Relaxed crystal structures

SrZnMn(PO4)2 (P-1), relaxed in r2SCAN+U:
{"group": "P-1", "cell": {"a": 5.463, "b": 6.906, "c": 9.427, "alpha": 110.5, "beta": 102.04, "gamma": 97.72}, "sites": [["Sr", "2i", 0.2395, 0.2988, 0.047], ["Zn", "2i", 0.0059, 0.1202, 0.3583], ["Mn", "2i", 0.3731, 0.6665, 0.4415], ["P", "2i", 0.164, 0.4831, 0.7021], ["P", "2i", 0.3909, 0.9176, 0.2236], ["O", "2i", 0.016, 0.2527, 0.5841], ["O", "2i", 0.0422, 0.3811, 0.3063], ["O", "2i", 0.2044, 0.9493, 0.0936], ["O", "2i", 0.2627, 0.5025, 0.8695], ["O", "2i", 0.3234, 0.6935, 0.22], ["O", "2i", 0.3289, 0.0311, 0.7839], ["O", "2i", 0.3582, 0.0732, 0.3836], ["O", "2i", 0.3867, 0.5554, 0.6405]]}

CuMnPO4 (Cmcm), relaxed in r2SCAN+U:
{"group": "Cmcm", "cell": {"a": 5.596, "b": 8.643, "c": 6.27}, "sites": [["Mn", "4a", 0, 0, 0], ["Cu", "4c", 0, 0.6944, 0.25], ["P", "4c", 0, 0.3537, 0.25], ["O", "8f", 0, 0.2491, 0.0519], ["O", "8g", 0.2234, 0.4617, 0.25]]}

MnGeTeO6 (P312), relaxed in r2SCAN+U:
{"group": "P312", "cell": {"a": 5.012, "c": 4.697}, "sites": [["Mn", "1a", 0, 0, 0], ["Ge", "1d", "1/3", "2/3", 0.5], ["Te", "1f", "2/3", "1/3", 0.5], ["O", "6l", 0.361, 0.9955, 0.2765]]}

Hg2Mn3O8 (C2/m), relaxed in r2SCAN+U:
{"group": "C2/m", "cell": {"a": 10.989, "b": 5.832, "c": 4.979, "beta": 107.34}, "sites": [["Hg", "4i", 0.722, 0, 0.6616], ["Mn", "2c", 0, 0, 0.5], ["Mn", "4g", 0, 0.2569, 0], ["O", "8j", 0.0992, 0.2222, 0.3809], ["O", "4i", 0.0936, 0, 0.8928], ["O", "4i", 0.6002, 0, 0.9472]]}

Y2HgMn4Te4O24 (P-1), relaxed in r2SCAN+U:
{"group": "P-1", "cell": {"a": 5.061, "b": 8.761, "c": 9.882, "alpha": 90.22, "beta": 89.83, "gamma": 89.98}, "sites": [["Hg", "1a", 0, 0, 0], ["Y", "1b", 0, 0, 0.5], ["Y", "1h", 0.5, 0.5, 0.5], ["Mn", "2i", 0.0048, 0.3338, 0.2506], ["Mn", "2i", 0.498, 0.8308, 0.2511], ["Te", "2i", 0.0029, 0.6634, 0.2453], ["Te", "2i", 0.4998, 0.1677, 0.2507], ["O", "2i", 0.3748, 0.9956, 0.1471], ["O", "2i", 0.8215, 0.1843, 0.1486], ["O", "2i", 0.8098, 0.8159, 0.147], ["O", "2i", 0.8783, 0.4924, 0.1479], ["O", "2i", 0.3201, 0.6918, 0.1461], ["O", "2i", 0.3065, 0.3107, 0.148], ["O", "2i", 0.6344, 1.001, 0.361], ["O", "2i", 0.1847, 0.1812, 0.364], ["O", "2i", 0.1814, 0.8157, 0.361], ["O", "2i", 0.1375, 0.4997, 0.3617], ["O", "2i", 0.685, 0.6816, 0.3589], ["O", "2i", 0.6826, 0.317, 0.3618]]}

HgMn4In2Te4O24 (P-1), relaxed in r2SCAN+U:
{"group": "P-1", "cell": {"a": 5.054, "b": 8.75, "c": 9.585, "alpha": 90.19, "beta": 89.82, "gamma": 90}, "sites": [["Hg", "1a", 0, 0, 0], ["In", "1b", 0, 0, 0.5], ["In", "1h", 0.5, 0.5, 0.5], ["Mn", "2i", 0.0045, 0.334, 0.2574], ["Mn", "2i", 0.4981, 0.8312, 0.2576], ["Te", "2i", 0.0029, 0.6638, 0.2531], ["Te", "2i", 0.4997, 0.1678, 0.2584], ["O", "2i", 0.378, 0.996, 0.1503], ["O", "2i", 0.8198, 0.1863, 0.152], ["O", "2i", 0.8086, 0.8146, 0.1502], ["O", "2i", 0.8807, 0.4929, 0.1519], ["O", "2i", 0.3186, 0.6932, 0.1497], ["O", "2i", 0.3053, 0.3097, 0.1518], ["O", "2i", 0.6425, 0.0008, 0.3691], ["O", "2i", 0.1792, 0.1768, 0.3721], ["O", "2i", 0.1776, 0.8205, 0.3691], ["O", "2i", 0.1458, 0.4996, 0.3704], ["O", "2i", 0.6805, 0.6784, 0.3675], ["O", "2i", 0.6789, 0.3213, 0.3706]]}

Y2ZnMn4Te4O24 (P-1), relaxed in r2SCAN+U:
{"group": "P-1", "cell": {"a": 5.028, "b": 8.708, "c": 9.462, "alpha": 90.13, "beta": 89.79, "gamma": 89.98}, "sites": [["Zn", "1a", 0, 0, 0], ["Y", "1b", 0, 0, 0.5], ["Y", "1h", 0.5, 0.5, 0.5], ["Mn", "2i", 0.0057, 0.3335, 0.2401], ["Mn", "2i", 0.4976, 0.8324, 0.2394], ["Te", "2i", 0.0031, 0.6648, 0.2326], ["Te", "2i", 0.5002, 0.1673, 0.2376], ["O", "2i", 0.3544, 0.9965, 0.1328], ["O", "2i", 0.8295, 0.1753, 0.1336], ["O", "2i", 0.8192, 0.8257, 0.1319], ["O", "2i", 0.8727, 0.4928, 0.1335], ["O", "2i", 0.3261, 0.689, 0.1318], ["O", "2i", 0.3113, 0.3158, 0.1339], ["O", "2i", 0.6313, 0.0009, 0.3547], ["O", "2i", 0.1862, 0.1829, 0.3589], ["O", "2i", 0.184, 0.8147, 0.3556], ["O", "2i", 0.1352, 0.4999, 0.3557], ["O", "2i", 0.6855, 0.6837, 0.3515], ["O", "2i", 0.6839, 0.316, 0.3549]]}

Y2HgMn4Te4O24 (P1), relaxed in r2SCAN+U:
{"group": "P1", "cell": {"a": 10.114, "b": 10.11, "c": 7.047, "alpha": 68.96, "beta": 135.75, "gamma": 119.91}, "sites": [["Y", "1a", 0.5009, -0.0033, -0.0002], ["Y", "1a", 0.0046, 0.4975, 0.0005], ["Hg", "1a", 0.4954, 0.5016, 0.0001], ["Mn", "1a", 0.4144, 0.3328, 0.5003], ["Mn", "1a", 0.9166, 0.3322, 0.5008], ["Mn", "1a", 0.4177, 0.8376, 0.4993], ["Mn", "1a", 0.916, 0.8329, 0.5], ["Te", "1a", 0.5748, 0.1608, 0.4923], ["Te", "1a", 0.088, 0.169, 0.5075], ["Te", "1a", 0.5968, 0.6712, 0.5191], ["Te", "1a", 0.0719, 0.6676, 0.4815], ["O", "1a", 0.3255, -0.0057, 0.2741], ["O", "1a", 0.8276, 0.0022, 0.2931], ["O", "1a", 0.3341, 0.5048, 0.2959], ["O", "1a", 0.8217, 0.4952, 0.2768], ["O", "1a", 0.1449, 0.1997, 0.2854], ["O", "1a", 0.645, 0.1799, 0.286], ["O", "1a", 0.1427, 0.6771, 0.2846], ["O", "1a", 0.6415, 0.6921, 0.2818], ["O", "1a", 0.4548, 0.3135, 0.2874], ["O", "1a", 0.9579, 0.3211, 0.2822], ["O", "1a", 0.4641, 0.8196, 0.2905], ["O", "1a", 0.9473, 0.812, 0.2807], ["O", "1a", 0.3675, 0.3156, 0.7264], ["O", "1a", 0.849, 0.3162, 0.7055], ["O", "1a", 0.3494, 0.8166, 0.7056], ["O", "1a", 0.8678, 0.8131, 0.723], ["O", "1a", 0.6619, -0.0038, 0.7205], ["O", "1a", 0.1775, -0.0009, 0.7114], ["O", "1a", 0.6799, 0.4981, 0.7184], ["O", "1a", 0.1626, 0.5005, 0.7132], ["O", "1a", 0.5344, 0.1818, 0.7124], ["O", "1a", 0.048, 0.1945, 0.7146], ["O", "1a", 0.5427, 0.6869, 0.7176], ["O", "1a", 0.0383, 0.6821, 0.7149]]}

Y2HgMn4Te4O24 (P21/m), relaxed in r2SCAN+U:
{"group": "P2_1/m", "cell": {"a": 5.052, "b": 19.989, "c": 8.749, "beta": 89.99}, "sites": [["Hg", "2e", -0.0006, 0.25, 0.0011], ["Y", "2a", 0, 0, 0], ["Y", "2d", 0.5, 0, 0.5], ["Mn", "4f", 0.0031, 0.1236, 0.3346], ["Mn", "4f", 0.4967, 0.1233, 0.8322], ["Te", "4f", 0.0015, 0.1258, 0.6648], ["Te", "4f", 0.4983, 0.1235, 0.1685], ["O", "4f", 0.37, 0.1747, 0.9971], ["O", "4f", 0.82, 0.174, 0.1845], ["O", "4f", 0.8096, 0.1746, 0.8186], ["O", "4f", 0.8762, 0.1741, 0.4945], ["O", "4f", 0.3183, 0.175, 0.6932], ["O", "4f", 0.3047, 0.1743, 0.3121], ["O", "4f", 0.633, 0.0688, 0.0015], ["O", "4f", 0.1836, 0.0674, 0.1819], ["O", "4f", 0.1814, 0.0686, 0.8162], ["O", "4f", 0.1366, 0.0684, 0.5], ["O", "4f", 0.6839, 0.0698, 0.6827], ["O", "4f", 0.6817, 0.0686, 0.3177]]}
